Relaxed structures from a DFT study of gaseous SiMe3(dmae); name: (2-dimethylaminoethoxy)trimethylsilane

They can include metastable forms and fragments. An ion may have rearranged or come apart. Learned potentials proposed many of the starting structures.

The neutral form of SiMe3(dmae) (7 C, 19 H, 1 N, 1 O and 1 Si atoms, singlet), relaxed in ωB97X-D3(BJ):
29
pbc="F F F"
Si -1.466 -0.181 -0.884
C -2.011 -0.5 0.876
H -2.55 0.363 1.301
H -2.7 -1.361 0.895
H -1.158 -0.738 1.528
C -2.961 0.055 -1.979
H -2.653 0.296 -3.009
H -3.576 -0.859 -2.014
H -3.593 0.88 -1.615
C -0.47 -1.623 -1.526
H -0.074 -1.408 -2.532
H 0.374 -1.844 -0.859
H -1.102 -2.524 -1.6
O -0.625 1.244 -1.003
C 0.123 1.905 -0.01
C 1.53 1.339 0.126
N 1.548 0.022 0.754
C 2.708 -0.759 0.36
C 1.45 0.107 2.202
H -0.401 1.87 0.963
H 0.194 2.967 -0.299
H 1.945 1.248 -0.89
H 2.172 2.061 0.677
H 3.668 -0.297 0.679
H 2.728 -0.875 -0.735
H 2.65 -1.763 0.808
H 1.351 -0.903 2.63
H 0.561 0.683 2.496
H 2.34 0.593 2.658

The cation of SiMe3(dmae) (7 C, 19 H, 1 N, 1 O and 1 Si atoms, charge +1, doublet), relaxed in ωB97X-D3(BJ):
29
pbc="F F F"
Si -1.499 -1.03 -0.523
C -2.641 -0.968 0.935
H -2.845 0.069 1.246
H -3.607 -1.433 0.68
H -2.226 -1.516 1.795
C -2.127 -0.047 -1.972
H -1.42 -0.054 -2.817
H -3.07 -0.483 -2.339
H -2.332 1 -1.699
C -1.08 -2.77 -1.028
H -0.384 -2.81 -1.881
H -0.642 -3.343 -0.195
H -1.998 -3.293 -1.342
O -0.078 -0.281 0.042
C 1.037 -0.096 -0.771
C 2.257 0.212 0.13
N 1.958 1.349 0.968
C 1.428 1.12 2.289
C 1.923 2.677 0.405
H 0.89 0.734 -1.487
H 1.303 -0.998 -1.352
H 2.468 -0.651 0.775
H 3.132 0.448 -0.494
H 2.114 0.466 2.849
H 0.472 0.577 2.155
H 1.272 2.069 2.814
H 0.866 2.974 0.276
H 2.437 2.698 -0.563
H 2.391 3.383 1.108

The neutral form of SiMe2(dmae) (6 C, 16 H, 1 N, 1 O and 1 Si atoms, doublet), relaxed in ωB97X-D3(BJ):
25
pbc="F F F"
Si 0.695 1.414 0.056
C -0.418 1.658 1.556
H -0.923 0.737 1.877
H 0.18 2.029 2.404
H -1.187 2.417 1.329
C 1.526 3.06 -0.329
H 0.762 3.837 -0.503
H 2.153 2.988 -1.23
H 2.165 3.38 0.509
O -0.23 1.153 -1.313
C -1.163 0.11 -1.471
C -0.492 -1.248 -1.31
N 0.037 -1.392 0.041
C 1.251 -2.189 0.107
C -0.963 -1.866 0.982
H -1.991 0.219 -0.746
H -1.599 0.192 -2.481
H -1.195 -2.065 -1.574
H 0.347 -1.292 -2.022
H 1.085 -3.245 -0.195
H 1.64 -2.181 1.136
H 2.019 -1.75 -0.546
H -0.571 -1.804 2.009
H -1.867 -1.243 0.929
H -1.26 -2.919 0.785

The cation of SiMe2(dmae) (6 C, 16 H, 1 N, 1 O and 1 Si atoms, charge +1, singlet), relaxed in ωB97X-D3(BJ):
25
pbc="F F F"
Si -0.068 1.093 0.148
C -0.536 1.56 1.862
H -1.504 1.145 2.174
H 0.239 1.264 2.587
H -0.615 2.659 1.907
C 1.503 1.848 -0.441
H 1.334 2.934 -0.539
H 1.818 1.481 -1.43
H 2.327 1.711 0.276
O -1.297 1.152 -0.933
C -1.51 -0.034 -1.695
C -0.323 -0.97 -1.445
N 0.09 -0.793 -0.01
C 1.457 -1.325 0.235
C -0.882 -1.47 0.9
H -2.466 -0.49 -1.393
H -1.577 0.216 -2.763
H -0.553 -2.028 -1.642
H 0.536 -0.675 -2.064
H 1.464 -2.412 0.075
H 1.748 -1.108 1.272
H 2.167 -0.849 -0.452
H -0.567 -1.321 1.939
H -1.883 -1.043 0.761
H -0.903 -2.545 0.671

The anion of SiMe2(dmae) (6 C, 16 H, 1 N, 1 O and 1 Si atoms, charge -1, singlet), relaxed in ωB97X-D3(BJ):
25
pbc="F F F"
Si -0.588 1.744 -0.703
C 0.647 3.162 -1.199
H 1.197 2.912 -2.125
H 0.091 4.099 -1.395
H 1.388 3.358 -0.399
C -1.045 2.429 1.048
H -0.14 2.612 1.659
H -1.702 1.737 1.604
H -1.589 3.386 0.943
O 0.568 0.548 -0.123
C 1.015 -0.453 -0.98
C 1.203 -1.785 -0.246
N 0.032 -2.365 0.412
C -1.127 -2.444 -0.463
C -0.314 -1.742 1.684
H 0.313 -0.59 -1.83
H 1.997 -0.191 -1.438
H 1.583 -2.526 -0.978
H 1.985 -1.663 0.524
H -1.56 -1.454 -0.712
H -1.91 -3.052 0.023
H -0.848 -2.944 -1.406
H -1.053 -2.379 2.204
H 0.584 -1.677 2.317
H -0.726 -0.723 1.578
